Relaxed structures from a DFT study of a single Cu adatom on W(110) with Pd in a quarter of its top layer

They can include metastable forms and reference structures, such as a clean host or a free molecule. Learned potentials proposed many of the starting structures, and made any amorphous part.

A clean slab (Pd4W60), relaxed in r2SCAN+rVV10 with the first 32 atoms held:
64
Lattice="10.9521 0 0 -3.6507 10.3257 0 0 0 22.2" pbc="T T F"
W 0 0 2
W 2.738 0 2
W 5.476 0 2
W 8.214 0 2
W -0.913 2.581 2
W 1.825 2.581 2
W 4.563 2.581 2
W 7.301 2.581 2
W -1.825 5.163 2
W 0.913 5.163 2
W 3.651 5.163 2
W 6.389 5.163 2
W -2.738 7.744 2
W 0 7.744 2
W 2.738 7.744 2
W 5.476 7.744 2
W 0.913 1.291 4.236
W 3.651 1.291 4.236
W 6.389 1.291 4.236
W 9.127 1.291 4.236
W 0 3.872 4.236
W 2.738 3.872 4.236
W 5.476 3.872 4.236
W 8.214 3.872 4.236
W -0.913 6.454 4.236
W 1.825 6.454 4.236
W 4.563 6.454 4.236
W 7.301 6.454 4.236
W -1.825 9.035 4.236
W 0.913 9.035 4.236
W 3.651 9.035 4.236
W 6.389 9.035 4.236
W 2.704 0.024 6.496
W 8.18 0.024 6.496
W -0.879 2.558 6.496
W 1.841 2.604 6.468
W 4.597 2.558 6.496
W 7.317 2.604 6.468
W 3.635 5.141 6.468
W 9.111 5.141 6.468
W 0.879 5.187 6.496
W 6.355 5.187 6.496
W -2.704 7.72 6.496
W 2.772 7.72 6.496
W 0.016 7.766 6.468
W 5.492 7.766 6.468
W 1.81 10.304 6.468
W 7.286 10.304 6.468
W 3.651 1.291 8.594
W 9.127 1.291 8.594
W 0 3.872 8.594
W 2.738 3.872 8.601
W 5.476 3.872 8.594
W 8.214 3.872 8.601
W 1.825 6.454 8.594
W 7.301 6.454 8.594
W -1.825 9.035 8.594
W 0.913 9.035 8.601
W 3.651 9.035 8.594
W 6.389 9.035 8.601
Pd 0.913 1.291 8.705
Pd 6.389 1.291 8.705
Pd -0.913 6.454 8.705
Pd 4.563 6.454 8.705

A clean slab (Pd4W60), relaxed in PBEsol with the first 32 atoms held:
64
Lattice="10.9275 0 0 -3.6425 10.3025 0 0 0 22.1501" pbc="T T F"
W 0 0 1.995
W 2.732 0 1.995
W 5.464 0 1.995
W 8.196 0 1.995
W -0.911 2.576 1.995
W 1.821 2.576 1.995
W 4.553 2.576 1.995
W 7.285 2.576 1.995
W -1.821 5.151 1.995
W 0.911 5.151 1.995
W 3.642 5.151 1.995
W 6.374 5.151 1.995
W -2.732 7.727 1.995
W 0 7.727 1.995
W 2.732 7.727 1.995
W 5.464 7.727 1.995
W 0.911 1.288 4.226
W 3.643 1.288 4.226
W 6.374 1.288 4.226
W 9.106 1.288 4.226
W 0 3.863 4.226
W 2.732 3.863 4.226
W 5.464 3.863 4.226
W 8.196 3.863 4.226
W -0.911 6.439 4.226
W 1.821 6.439 4.226
W 4.553 6.439 4.226
W 7.285 6.439 4.226
W -1.821 9.015 4.226
W 0.911 9.015 4.226
W 3.643 9.015 4.226
W 6.374 9.015 4.226
W 2.7 0.023 6.476
W 8.163 0.023 6.476
W -0.878 2.553 6.476
W 1.837 2.597 6.451
W 4.585 2.553 6.476
W 7.3 2.597 6.451
W 3.627 5.13 6.451
W 9.091 5.13 6.451
W 0.878 5.174 6.476
W 6.342 5.174 6.476
W -2.7 7.704 6.476
W 0.015 7.749 6.451
W 2.764 7.704 6.476
W 5.479 7.749 6.451
W 1.806 10.281 6.451
W 7.27 10.281 6.451
W 3.643 1.288 8.569
W 9.106 1.288 8.569
W 0 3.863 8.569
W 2.732 3.863 8.582
W 5.464 3.863 8.569
W 8.196 3.863 8.582
W 1.821 6.439 8.569
W 7.285 6.439 8.569
W -1.821 9.015 8.569
W 0.911 9.015 8.582
W 3.643 9.015 8.569
W 6.374 9.015 8.582
Pd 0.911 1.288 8.682
Pd 6.374 1.288 8.682
Pd -0.911 6.439 8.682
Pd 4.553 6.439 8.682

A clean slab (Pd4W60), relaxed in RPBE with the first 32 atoms held:
64
Lattice="11.0765 0 0 -3.6922 10.443 0 0 0 22.4522" pbc="T T F"
W 0 0 2.023
W 2.769 0 2.023
W 5.538 0 2.023
W 8.307 0 2.023
W -0.923 2.611 2.023
W 1.846 2.611 2.023
W 4.615 2.611 2.023
W 7.384 2.611 2.023
W -1.846 5.222 2.023
W 0.923 5.222 2.023
W 3.692 5.222 2.023
W 6.461 5.222 2.023
W -2.769 7.832 2.023
W 0 7.832 2.023
W 2.769 7.832 2.023
W 5.538 7.832 2.023
W 0.923 1.305 4.284
W 3.692 1.305 4.284
W 6.461 1.305 4.284
W 9.23 1.305 4.284
W 0 3.916 4.284
W 2.769 3.916 4.284
W 5.538 3.916 4.284
W 8.307 3.916 4.284
W -0.923 6.527 4.284
W 1.846 6.527 4.284
W 4.615 6.527 4.284
W 7.384 6.527 4.284
W -1.846 9.138 4.284
W 0.923 9.138 4.284
W 3.692 9.138 4.284
W 6.461 9.138 4.284
W 1.859 2.63 6.548
W 7.398 2.63 6.548
W 3.679 5.203 6.548
W 9.217 5.203 6.548
W 0.013 7.851 6.548
W 5.552 7.851 6.548
W 1.833 10.424 6.548
W 7.371 10.424 6.548
W 2.736 0.023 6.563
W 8.275 0.023 6.563
W -0.89 2.588 6.563
W 4.648 2.588 6.563
W 0.89 5.245 6.563
W 6.429 5.245 6.563
W -2.737 7.809 6.563
W 2.802 7.809 6.563
W 3.692 1.305 8.675
W 9.23 1.305 8.675
W 0 3.916 8.675
W 2.769 3.916 8.698
W 5.538 3.916 8.675
W 8.307 3.916 8.698
W 1.846 6.527 8.675
W 7.384 6.527 8.675
W -1.846 9.138 8.675
W 0.923 9.138 8.698
W 3.692 9.138 8.675
W 6.461 9.138 8.698
Pd 0.923 1.305 8.868
Pd 6.461 1.305 8.868
Pd -0.923 6.527 8.868
Pd 4.615 6.527 8.868
